Relaxed structures from a DFT study of these cases:
- a 2-atom Ag cluster on Ru(0001), with a quarter layer of O in hcp hollows (2×2)
- a single Ag adatom on Ru(0001), with a quarter layer of O in hcp hollows (2×2)
- a 3-atom Ag cluster on Ru(0001), with a quarter layer of O in hcp hollows (2×2)
- a 4-atom Ag cluster on Ru(0001), with a quarter layer of O in hcp hollows (2×2)
- a 5-atom Ag cluster on Ru(0001), with a quarter layer of O in hcp hollows (2×2)
- a 6-atom Ag cluster on Ru(0001), with a quarter layer of O in hcp hollows (2×2)

They can include metastable forms and reference structures, such as a clean host or a free molecule. Learned potentials proposed many of the starting structures, and made any amorphous part.

A slab (Ag5O4Ru64), relaxed in PBEsol with the first 32 atoms held:
73
Lattice="10.788 0 0 -5.394 9.3427 0 0 0 26" pbc="T T F"
Ru -0.004 1.56 2
Ru 2.693 1.56 2
Ru 5.39 1.56 2
Ru 8.087 1.56 2
Ru -1.353 3.896 2
Ru 1.344 3.896 2
Ru 4.041 3.896 2
Ru 6.738 3.896 2
Ru -2.701 6.231 2
Ru -0.004 6.231 2
Ru 2.693 6.231 2
Ru 5.39 6.231 2
Ru -4.05 8.567 2
Ru -1.353 8.567 2
Ru 1.344 8.567 2
Ru 4.041 8.567 2
Ru 1.344 0.781 4.126
Ru 4.041 0.781 4.126
Ru 6.738 0.781 4.126
Ru 9.435 0.781 4.126
Ru -0.004 3.117 4.126
Ru 2.693 3.117 4.126
Ru 5.39 3.117 4.126
Ru 8.087 3.117 4.126
Ru -1.353 5.453 4.126
Ru 1.344 5.453 4.126
Ru 4.041 5.453 4.126
Ru 6.738 5.453 4.126
Ru -2.701 7.788 4.126
Ru -0.004 7.788 4.126
Ru 2.693 7.788 4.126
Ru 5.39 7.788 4.126
Ru -0.01 1.557 6.222
Ru 5.389 1.56 6.233
Ru -1.334 3.906 6.244
Ru 1.329 3.904 6.244
Ru -2.698 6.229 6.209
Ru -0.005 6.21 6.244
Ru 2.692 6.238 6.223
Ru 2.693 1.537 6.252
Ru 8.088 1.544 6.261
Ru 4.061 3.906 6.252
Ru 6.722 3.909 6.253
Ru 5.392 6.204 6.261
Ru -4.025 8.578 6.26
Ru -1.373 8.574 6.253
Ru 1.359 8.573 6.261
Ru 4.029 8.574 6.254
Ru 2.695 3.115 8.25
Ru 1.425 0.755 8.344
Ru 8.088 3.123 8.266
Ru -0.006 3.222 8.331
Ru -1.266 5.402 8.334
Ru 1.252 5.401 8.331
Ru 4.105 5.396 8.344
Ru -0.009 7.784 8.266
Ru 5.391 7.787 8.311
Ru 3.954 0.733 8.35
Ru 6.766 0.765 8.369
Ru 9.386 0.764 8.366
Ru 5.388 3.217 8.35
Ru 6.694 5.402 8.353
Ru 2.683 7.839 8.366
Ru -2.68 7.852 8.353
O 0.07 1.643 9.485
O 5.287 1.619 9.495
O 2.658 6.125 9.485
O -2.632 6.191 9.497
Ag 8.068 1.646 10.634
Ag 5.392 6.198 10.645
Ag 1.26 8.54 10.634
Ag -4.019 8.582 10.646
Ag 4.035 8.57 10.742

A slab (Ag5O4Ru64), relaxed in RPBE with the first 32 atoms held:
73
Lattice="10.788 0 0 -5.394 9.3427 0 0 0 26" pbc="T T F"
Ru -0.004 1.56 2
Ru 2.693 1.56 2
Ru 5.39 1.56 2
Ru 8.087 1.56 2
Ru -1.353 3.896 2
Ru 1.344 3.896 2
Ru 4.041 3.896 2
Ru 6.738 3.896 2
Ru -2.701 6.231 2
Ru -0.004 6.231 2
Ru 2.693 6.231 2
Ru 5.39 6.231 2
Ru -4.05 8.567 2
Ru -1.353 8.567 2
Ru 1.344 8.567 2
Ru 4.041 8.567 2
Ru 1.344 0.781 4.126
Ru 4.041 0.781 4.126
Ru 6.738 0.781 4.126
Ru 9.435 0.781 4.126
Ru -0.004 3.117 4.126
Ru 2.693 3.117 4.126
Ru 5.39 3.117 4.126
Ru 8.087 3.117 4.126
Ru -1.353 5.453 4.126
Ru 1.344 5.453 4.126
Ru 4.041 5.453 4.126
Ru 6.738 5.453 4.126
Ru -2.701 7.788 4.126
Ru -0.004 7.788 4.126
Ru 2.693 7.788 4.126
Ru 5.39 7.788 4.126
Ru 2.691 1.542 6.304
Ru 8.083 1.542 6.325
Ru -0.009 1.557 6.266
Ru 5.391 1.558 6.264
Ru -1.332 3.906 6.328
Ru 1.325 3.905 6.316
Ru 4.061 3.906 6.307
Ru 6.721 3.909 6.321
Ru -2.701 6.233 6.255
Ru -0.005 6.209 6.311
Ru 2.693 6.232 6.281
Ru 5.394 6.213 6.308
Ru -4.032 8.577 6.303
Ru -1.371 8.577 6.298
Ru 1.363 8.579 6.325
Ru 4.025 8.576 6.311
Ru 2.692 3.12 8.349
Ru 1.421 0.732 8.439
Ru 3.953 0.735 8.437
Ru 8.091 3.12 8.404
Ru -0.01 7.784 8.358
Ru 5.388 7.789 8.35
Ru -2.698 7.884 8.44
Ru 6.78 0.75 8.52
Ru 9.385 0.74 8.471
Ru 0.004 3.183 8.481
Ru 5.379 3.199 8.463
Ru -1.287 5.432 8.477
Ru 1.28 5.412 8.475
Ru 4.118 5.408 8.454
Ru 6.682 5.434 8.472
Ru 2.707 7.838 8.491
O 0.078 1.513 9.669
O 5.253 1.593 9.662
O 2.74 6.16 9.676
O -2.7 6.329 9.669
Ag 1.178 8.396 10.85
Ag 8.111 1.469 10.937
Ag -1.243 3.978 10.908
Ag 6.646 3.971 10.897
Ag 8.085 3.145 13.184

A slab (Ag5O4Ru64), relaxed in PBEsol with the first 32 atoms held:
73
Lattice="10.788 0 0 -5.394 9.3427 0 0 0 26" pbc="T T F"
Ru -0.004 1.56 2
Ru 2.693 1.56 2
Ru 5.39 1.56 2
Ru 8.087 1.56 2
Ru -1.353 3.896 2
Ru 1.344 3.896 2
Ru 4.041 3.896 2
Ru 6.738 3.896 2
Ru -2.701 6.231 2
Ru -0.004 6.231 2
Ru 2.693 6.231 2
Ru 5.39 6.231 2
Ru -4.05 8.567 2
Ru -1.353 8.567 2
Ru 1.344 8.567 2
Ru 4.041 8.567 2
Ru 1.344 0.781 4.126
Ru 4.041 0.781 4.126
Ru 6.738 0.781 4.126
Ru 9.435 0.781 4.126
Ru -0.004 3.117 4.126
Ru 2.693 3.117 4.126
Ru 5.39 3.117 4.126
Ru 8.087 3.117 4.126
Ru -1.353 5.453 4.126
Ru 1.344 5.453 4.126
Ru 4.041 5.453 4.126
Ru 6.738 5.453 4.126
Ru -2.701 7.788 4.126
Ru -0.004 7.788 4.126
Ru 2.693 7.788 4.126
Ru 5.39 7.788 4.126
Ru 2.691 1.538 6.248
Ru -0.008 1.555 6.22
Ru 5.387 1.558 6.217
Ru 4.062 3.908 6.249
Ru -2.701 6.235 6.211
Ru 2.693 6.231 6.233
Ru -4.029 8.578 6.247
Ru -1.375 8.579 6.244
Ru 8.084 1.539 6.255
Ru -1.327 3.909 6.261
Ru 1.325 3.906 6.256
Ru 6.716 3.913 6.256
Ru -0.005 6.207 6.253
Ru 5.393 6.21 6.251
Ru 1.364 8.579 6.262
Ru 4.026 8.577 6.25
Ru 1.424 0.729 8.334
Ru 3.948 0.73 8.334
Ru 2.693 3.12 8.252
Ru 8.092 3.119 8.286
Ru 5.378 3.203 8.349
Ru 4.121 5.407 8.347
Ru -0.011 7.782 8.261
Ru 5.387 7.79 8.253
Ru -2.698 7.887 8.335
Ru 9.382 0.738 8.356
Ru 6.779 0.753 8.382
Ru 0.005 3.187 8.364
Ru -1.284 5.428 8.362
Ru 1.271 5.41 8.364
Ru 6.677 5.43 8.358
Ru 2.707 7.841 8.37
O 0.066 1.52 9.5
O 5.274 1.586 9.491
O 2.728 6.171 9.503
O -2.701 6.312 9.499
Ag 6.688 3.923 10.647
Ag 1.265 8.474 10.607
Ag 8.106 1.492 10.684
Ag -1.296 3.933 10.657
Ag 8.08 3.118 12.832

A slab (Ag6O4Ru64), relaxed in r2SCAN+rVV10 with the first 32 atoms held:
74
Lattice="10.788 0 0 -5.394 9.3427 0 0 0 26" pbc="T T F"
Ru -0.004 1.56 2
Ru 2.693 1.56 2
Ru 5.39 1.56 2
Ru 8.087 1.56 2
Ru -1.353 3.896 2
Ru 1.344 3.896 2
Ru 4.041 3.896 2
Ru 6.738 3.896 2
Ru -2.701 6.231 2
Ru -0.004 6.231 2
Ru 2.693 6.231 2
Ru 5.39 6.231 2
Ru -4.05 8.567 2
Ru -1.353 8.567 2
Ru 1.344 8.567 2
Ru 4.041 8.567 2
Ru 1.344 0.781 4.126
Ru 4.041 0.781 4.126
Ru 6.738 0.781 4.126
Ru 9.435 0.781 4.126
Ru -0.004 3.117 4.126
Ru 2.693 3.117 4.126
Ru 5.39 3.117 4.126
Ru 8.087 3.117 4.126
Ru -1.353 5.453 4.126
Ru 1.344 5.453 4.126
Ru 4.041 5.453 4.126
Ru 6.738 5.453 4.126
Ru -2.701 7.788 4.126
Ru -0.004 7.788 4.126
Ru 2.693 7.788 4.126
Ru 5.39 7.788 4.126
Ru -0.004 1.557 6.237
Ru 5.39 1.559 6.211
Ru 6.722 3.907 6.246
Ru -2.701 6.228 6.233
Ru 2.686 6.225 6.23
Ru 2.694 1.538 6.263
Ru 8.087 1.537 6.254
Ru -1.336 3.908 6.269
Ru 1.325 3.904 6.263
Ru 4.066 3.91 6.259
Ru -0.005 6.216 6.267
Ru 5.388 6.216 6.255
Ru -4.027 8.581 6.262
Ru -1.376 8.583 6.271
Ru 1.368 8.582 6.264
Ru 4.024 8.579 6.257
Ru 2.693 3.118 8.293
Ru 8.078 3.114 8.266
Ru 5.413 3.198 8.345
Ru 6.65 5.4 8.35
Ru -0.004 7.793 8.319
Ru 5.391 7.792 8.261
Ru 2.707 7.884 8.348
Ru 1.433 0.73 8.365
Ru 9.352 0.732 8.363
Ru 3.971 0.762 8.366
Ru 6.822 0.757 8.356
Ru -0.017 3.157 8.373
Ru -1.311 5.417 8.381
Ru 1.285 5.412 8.373
Ru 4.131 5.411 8.361
Ru -2.721 7.877 8.36
O 0.003 1.459 9.518
O 5.427 1.596 9.522
O -2.802 6.258 9.511
O 2.764 6.284 9.492
Ag -1.476 3.824 10.67
Ag 1.34 3.763 10.733
Ag 4.04 3.781 10.65
Ag -1.39 8.6 10.694
Ag 1.379 8.596 10.691
Ag -0.001 6.215 10.785

A slab (Ag6O4Ru64), relaxed in r2SCAN+rVV10 with the first 32 atoms held:
74
Lattice="10.788 0 0 -5.394 9.3427 0 0 0 26" pbc="T T F"
Ru -0.004 1.56 2
Ru 2.693 1.56 2
Ru 5.39 1.56 2
Ru 8.087 1.56 2
Ru -1.353 3.896 2
Ru 1.344 3.896 2
Ru 4.041 3.896 2
Ru 6.738 3.896 2
Ru -2.701 6.231 2
Ru -0.004 6.231 2
Ru 2.693 6.231 2
Ru 5.39 6.231 2
Ru -4.05 8.567 2
Ru -1.353 8.567 2
Ru 1.344 8.567 2
Ru 4.041 8.567 2
Ru 1.344 0.781 4.126
Ru 4.041 0.781 4.126
Ru 6.738 0.781 4.126
Ru 9.435 0.781 4.126
Ru -0.004 3.117 4.126
Ru 2.693 3.117 4.126
Ru 5.39 3.117 4.126
Ru 8.087 3.117 4.126
Ru -1.353 5.453 4.126
Ru 1.344 5.453 4.126
Ru 4.041 5.453 4.126
Ru 6.738 5.453 4.126
Ru -2.701 7.788 4.126
Ru -0.004 7.788 4.126
Ru 2.693 7.788 4.126
Ru 5.39 7.788 4.126
Ru -0.004 1.56 6.216
Ru 5.393 1.558 6.222
Ru -2.697 6.233 6.228
Ru 2.695 6.23 6.218
Ru 2.696 1.53 6.278
Ru 8.092 1.54 6.256
Ru -1.331 3.902 6.266
Ru 1.316 3.905 6.264
Ru 4.066 3.906 6.27
Ru 6.72 3.904 6.266
Ru -0.009 6.207 6.254
Ru 5.394 6.203 6.267
Ru -4.028 8.575 6.268
Ru -1.378 8.581 6.268
Ru 1.36 8.576 6.25
Ru 4.018 8.586 6.257
Ru 6.821 0.737 8.348
Ru 2.695 3.115 8.315
Ru 8.089 3.115 8.269
Ru 1.244 5.413 8.334
Ru -0.007 7.787 8.26
Ru 5.392 7.79 8.289
Ru 2.68 7.892 8.338
Ru 1.401 0.726 8.373
Ru 3.984 0.729 8.383
Ru 9.359 0.745 8.372
Ru -0.011 3.203 8.386
Ru 5.411 3.184 8.374
Ru -1.279 5.409 8.363
Ru 4.119 5.416 8.363
Ru 6.699 5.407 8.369
Ru -2.704 7.875 8.381
O 5.455 1.525 9.522
O -0.047 1.565 9.532
O -2.661 6.228 9.535
O 2.611 6.268 9.458
Ag 2.655 1.56 10.688
Ag 1.398 4.051 10.747
Ag 5.562 6.299 10.719
Ag 3.986 8.53 10.703
Ag 4.153 3.896 10.759
Ag 3.158 6.117 12.001

A slab (Ag6O4Ru64), relaxed in r2SCAN+rVV10 with the first 32 atoms held:
74
Lattice="10.788 0 0 -5.394 9.3427 0 0 0 26" pbc="T T F"
Ru -0.004 1.56 2
Ru 2.693 1.56 2
Ru 5.39 1.56 2
Ru 8.087 1.56 2
Ru -1.353 3.896 2
Ru 1.344 3.896 2
Ru 4.041 3.896 2
Ru 6.738 3.896 2
Ru -2.701 6.231 2
Ru -0.004 6.231 2
Ru 2.693 6.231 2
Ru 5.39 6.231 2
Ru -4.05 8.567 2
Ru -1.353 8.567 2
Ru 1.344 8.567 2
Ru 4.041 8.567 2
Ru 1.344 0.781 4.126
Ru 4.041 0.781 4.126
Ru 6.738 0.781 4.126
Ru 9.435 0.781 4.126
Ru -0.004 3.117 4.126
Ru 2.693 3.117 4.126
Ru 5.39 3.117 4.126
Ru 8.087 3.117 4.126
Ru -1.353 5.453 4.126
Ru 1.344 5.453 4.126
Ru 4.041 5.453 4.126
Ru 6.738 5.453 4.126
Ru -2.701 7.788 4.126
Ru -0.004 7.788 4.126
Ru 2.693 7.788 4.126
Ru 5.39 7.788 4.126
Ru -0.009 1.558 6.217
Ru 5.386 1.562 6.23
Ru -2.698 6.229 6.213
Ru 2.692 6.237 6.218
Ru 2.693 1.536 6.263
Ru 8.088 1.544 6.269
Ru -1.332 3.907 6.254
Ru 1.328 3.905 6.255
Ru 4.062 3.907 6.263
Ru 6.72 3.909 6.261
Ru -0.004 6.207 6.254
Ru 5.391 6.203 6.269
Ru -4.025 8.58 6.269
Ru -1.374 8.575 6.261
Ru 1.359 8.573 6.269
Ru 4.028 8.575 6.265
Ru 2.696 3.115 8.265
Ru 8.087 3.117 8.278
Ru -0.004 7.787 8.279
Ru 5.385 7.791 8.328
Ru 3.952 0.728 8.37
Ru 1.424 0.752 8.362
Ru 6.78 0.757 8.373
Ru 9.373 0.759 8.375
Ru -0.006 3.223 8.352
Ru 5.392 3.221 8.37
Ru -1.26 5.399 8.353
Ru 1.252 5.401 8.352
Ru 4.107 5.398 8.362
Ru 6.689 5.399 8.366
Ru -2.68 7.857 8.366
Ru 2.681 7.854 8.375
O 0.05 1.631 9.509
O 5.308 1.607 9.513
O 2.658 6.149 9.509
O -2.634 6.193 9.516
Ag 8.047 1.687 10.694
Ag 5.41 6.171 10.692
Ag 1.215 8.537 10.694
Ag -3.987 8.581 10.692
Ag 4.05 8.562 10.798
Ag 7.961 0.076 12.893

A slab (Ag6O4Ru64), relaxed in RPBE with the first 32 atoms held:
74
Lattice="10.788 0 0 -5.394 9.3427 0 0 0 26" pbc="T T F"
Ru -0.004 1.56 2
Ru 2.693 1.56 2
Ru 5.39 1.56 2
Ru 8.087 1.56 2
Ru -1.353 3.896 2
Ru 1.344 3.896 2
Ru 4.041 3.896 2
Ru 6.738 3.896 2
Ru -2.701 6.231 2
Ru -0.004 6.231 2
Ru 2.693 6.231 2
Ru 5.39 6.231 2
Ru -4.05 8.567 2
Ru -1.353 8.567 2
Ru 1.344 8.567 2
Ru 4.041 8.567 2
Ru 1.344 0.781 4.126
Ru 4.041 0.781 4.126
Ru 6.738 0.781 4.126
Ru 9.435 0.781 4.126
Ru -0.004 3.117 4.126
Ru 2.693 3.117 4.126
Ru 5.39 3.117 4.126
Ru 8.087 3.117 4.126
Ru -1.353 5.453 4.126
Ru 1.344 5.453 4.126
Ru 4.041 5.453 4.126
Ru 6.738 5.453 4.126
Ru -2.701 7.788 4.126
Ru -0.004 7.788 4.126
Ru 2.693 7.788 4.126
Ru 5.39 7.788 4.126
Ru 5.39 1.559 6.249
Ru 2.696 1.546 6.318
Ru 8.086 1.542 6.303
Ru -0.003 1.56 6.277
Ru -1.336 3.907 6.327
Ru 1.329 3.903 6.325
Ru 4.058 3.906 6.313
Ru 6.726 3.903 6.295
Ru -2.697 6.227 6.273
Ru -0.005 6.22 6.333
Ru 2.683 6.225 6.27
Ru 5.387 6.219 6.301
Ru -4.027 8.579 6.31
Ru -1.368 8.579 6.33
Ru 1.359 8.577 6.322
Ru 4.025 8.576 6.304
Ru 5.391 7.792 8.342
Ru 9.364 0.734 8.449
Ru 6.816 0.76 8.447
Ru 2.696 3.121 8.405
Ru 8.082 3.115 8.358
Ru 5.411 3.192 8.437
Ru 4.123 5.419 8.45
Ru 6.657 5.407 8.431
Ru -0.006 7.793 8.439
Ru 2.705 7.875 8.442
Ru 1.422 0.733 8.452
Ru 3.979 0.766 8.461
Ru -0.014 3.146 8.489
Ru -1.318 5.418 8.498
Ru 1.288 5.415 8.483
Ru -2.721 7.867 8.457
O 2.781 6.292 9.639
O 0.002 1.424 9.67
O 5.438 1.604 9.66
O -2.831 6.261 9.66
Ag -1.528 3.78 10.882
Ag 4.101 3.828 10.857
Ag -1.432 8.645 10.903
Ag 1.408 8.636 10.899
Ag 1.348 3.725 10.954
Ag -0.017 6.218 11.009

A slab (Ag6O4Ru64), relaxed in PBEsol with the first 32 atoms held:
74
Lattice="10.788 0 0 -5.394 9.3427 0 0 0 26" pbc="T T F"
Ru -0.004 1.56 2
Ru 2.693 1.56 2
Ru 5.39 1.56 2
Ru 8.087 1.56 2
Ru -1.353 3.896 2
Ru 1.344 3.896 2
Ru 4.041 3.896 2
Ru 6.738 3.896 2
Ru -2.701 6.231 2
Ru -0.004 6.231 2
Ru 2.693 6.231 2
Ru 5.39 6.231 2
Ru -4.05 8.567 2
Ru -1.353 8.567 2
Ru 1.344 8.567 2
Ru 4.041 8.567 2
Ru 1.344 0.781 4.126
Ru 4.041 0.781 4.126
Ru 6.738 0.781 4.126
Ru 9.435 0.781 4.126
Ru -0.004 3.117 4.126
Ru 2.693 3.117 4.126
Ru 5.39 3.117 4.126
Ru 8.087 3.117 4.126
Ru -1.353 5.453 4.126
Ru 1.344 5.453 4.126
Ru 4.041 5.453 4.126
Ru 6.738 5.453 4.126
Ru -2.701 7.788 4.126
Ru -0.004 7.788 4.126
Ru 2.693 7.788 4.126
Ru 5.39 7.788 4.126
Ru 8.087 1.54 6.247
Ru -0.004 1.557 6.23
Ru 5.39 1.559 6.207
Ru 6.724 3.905 6.239
Ru -2.7 6.227 6.226
Ru 2.685 6.225 6.224
Ru 5.388 6.218 6.246
Ru 4.026 8.579 6.248
Ru 2.695 1.54 6.255
Ru -1.337 3.907 6.263
Ru 1.326 3.904 6.258
Ru 4.064 3.908 6.251
Ru -0.005 6.217 6.262
Ru -4.028 8.58 6.253
Ru -1.375 8.582 6.264
Ru 1.366 8.582 6.256
Ru 5.391 7.792 8.249
Ru 1.427 0.731 8.347
Ru 9.358 0.734 8.345
Ru 6.818 0.759 8.342
Ru 2.693 3.116 8.286
Ru 8.079 3.114 8.261
Ru 5.412 3.194 8.332
Ru 4.128 5.415 8.342
Ru 6.652 5.402 8.33
Ru -0.004 7.793 8.311
Ru -2.723 7.872 8.346
Ru 2.708 7.881 8.333
Ru 3.974 0.764 8.353
Ru -0.015 3.148 8.362
Ru -1.318 5.421 8.368
Ru 1.289 5.415 8.362
O 0.003 1.451 9.499
O 5.428 1.597 9.499
O -2.81 6.257 9.49
O 2.77 6.286 9.468
Ag -1.452 3.835 10.63
Ag 4.027 3.803 10.605
Ag -1.384 8.589 10.648
Ag 1.369 8.584 10.644
Ag 1.34 3.793 10.693
Ag -0.006 6.216 10.745

A slab (Ag6O4Ru64), relaxed in RPBE with the first 32 atoms held:
74
Lattice="10.788 0 0 -5.394 9.3427 0 0 0 26" pbc="T T F"
Ru -0.004 1.56 2
Ru 2.693 1.56 2
Ru 5.39 1.56 2
Ru 8.087 1.56 2
Ru -1.353 3.896 2
Ru 1.344 3.896 2
Ru 4.041 3.896 2
Ru 6.738 3.896 2
Ru -2.701 6.231 2
Ru -0.004 6.231 2
Ru 2.693 6.231 2
Ru 5.39 6.231 2
Ru -4.05 8.567 2
Ru -1.353 8.567 2
Ru 1.344 8.567 2
Ru 4.041 8.567 2
Ru 1.344 0.781 4.126
Ru 4.041 0.781 4.126
Ru 6.738 0.781 4.126
Ru 9.435 0.781 4.126
Ru -0.004 3.117 4.126
Ru 2.693 3.117 4.126
Ru 5.39 3.117 4.126
Ru 8.087 3.117 4.126
Ru -1.353 5.453 4.126
Ru 1.344 5.453 4.126
Ru 4.041 5.453 4.126
Ru 6.738 5.453 4.126
Ru -2.701 7.788 4.126
Ru -0.004 7.788 4.126
Ru 2.693 7.788 4.126
Ru 5.39 7.788 4.126
Ru 2.691 1.539 6.314
Ru 8.088 1.545 6.329
Ru -0.01 1.555 6.259
Ru 5.388 1.561 6.271
Ru -1.337 3.904 6.301
Ru 1.331 3.903 6.302
Ru 4.059 3.907 6.314
Ru 6.724 3.908 6.312
Ru -2.7 6.23 6.252
Ru -0.004 6.214 6.301
Ru 2.693 6.238 6.259
Ru 5.391 6.213 6.328
Ru -4.033 8.575 6.328
Ru -1.371 8.572 6.312
Ru 1.358 8.573 6.329
Ru 4.033 8.572 6.332
Ru 2.694 3.116 8.35
Ru 8.086 3.116 8.371
Ru -0.005 3.213 8.436
Ru -1.267 5.403 8.437
Ru 1.26 5.405 8.437
Ru -0.004 7.789 8.372
Ru 5.387 7.79 8.449
Ru 3.96 0.737 8.459
Ru 1.417 0.756 8.46
Ru 6.769 0.764 8.487
Ru 9.378 0.763 8.489
Ru 5.387 3.209 8.459
Ru 4.099 5.403 8.459
Ru 6.698 5.404 8.462
Ru -2.679 7.847 8.463
Ru 2.68 7.847 8.489
O 0.062 1.649 9.655
O 5.283 1.622 9.668
O 2.649 6.13 9.655
O -2.617 6.181 9.661
Ag 8.029 1.735 10.902
Ag 5.432 6.11 10.896
Ag 1.165 8.531 10.903
Ag -3.923 8.591 10.897
Ag 4.048 8.564 11.036
Ag 7.896 0.115 13.21

A slab (Ag6O4Ru64), relaxed in PBEsol with the first 32 atoms held:
74
Lattice="10.788 0 0 -5.394 9.3427 0 0 0 26" pbc="T T F"
Ru -0.004 1.56 2
Ru 2.693 1.56 2
Ru 5.39 1.56 2
Ru 8.087 1.56 2
Ru -1.353 3.896 2
Ru 1.344 3.896 2
Ru 4.041 3.896 2
Ru 6.738 3.896 2
Ru -2.701 6.231 2
Ru -0.004 6.231 2
Ru 2.693 6.231 2
Ru 5.39 6.231 2
Ru -4.05 8.567 2
Ru -1.353 8.567 2
Ru 1.344 8.567 2
Ru 4.041 8.567 2
Ru 1.344 0.781 4.126
Ru 4.041 0.781 4.126
Ru 6.738 0.781 4.126
Ru 9.435 0.781 4.126
Ru -0.004 3.117 4.126
Ru 2.693 3.117 4.126
Ru 5.39 3.117 4.126
Ru 8.087 3.117 4.126
Ru -1.353 5.453 4.126
Ru 1.344 5.453 4.126
Ru 4.041 5.453 4.126
Ru 6.738 5.453 4.126
Ru -2.701 7.788 4.126
Ru -0.004 7.788 4.126
Ru 2.693 7.788 4.126
Ru 5.39 7.788 4.126
Ru -0.01 1.557 6.213
Ru 5.386 1.562 6.225
Ru -1.335 3.906 6.245
Ru 1.329 3.904 6.246
Ru -2.698 6.229 6.208
Ru -0.005 6.21 6.245
Ru 2.692 6.237 6.213
Ru 2.693 1.538 6.255
Ru 8.088 1.545 6.263
Ru 4.06 3.906 6.255
Ru 6.723 3.909 6.254
Ru 5.391 6.205 6.262
Ru -4.026 8.578 6.262
Ru -1.372 8.574 6.254
Ru 1.358 8.573 6.263
Ru 4.029 8.574 6.259
Ru 1.422 0.756 8.347
Ru 2.695 3.116 8.253
Ru 8.087 3.116 8.273
Ru -0.007 3.22 8.332
Ru -1.265 5.402 8.334
Ru 1.254 5.403 8.332
Ru 4.103 5.398 8.347
Ru -0.003 7.788 8.273
Ru 5.383 7.792 8.32
Ru 3.956 0.732 8.351
Ru 6.773 0.761 8.36
Ru 9.379 0.763 8.363
Ru 5.39 3.215 8.351
Ru 6.694 5.402 8.353
Ru 2.681 7.846 8.363
Ru -2.68 7.852 8.353
O 0.055 1.637 9.486
O 5.302 1.611 9.491
O 2.656 6.141 9.486
O -2.629 6.189 9.496
Ag 5.404 6.184 10.646
Ag -4.002 8.579 10.646
Ag 8.053 1.667 10.653
Ag 1.235 8.543 10.653
Ag 4.048 8.563 10.758
Ag 7.968 0.071 12.845
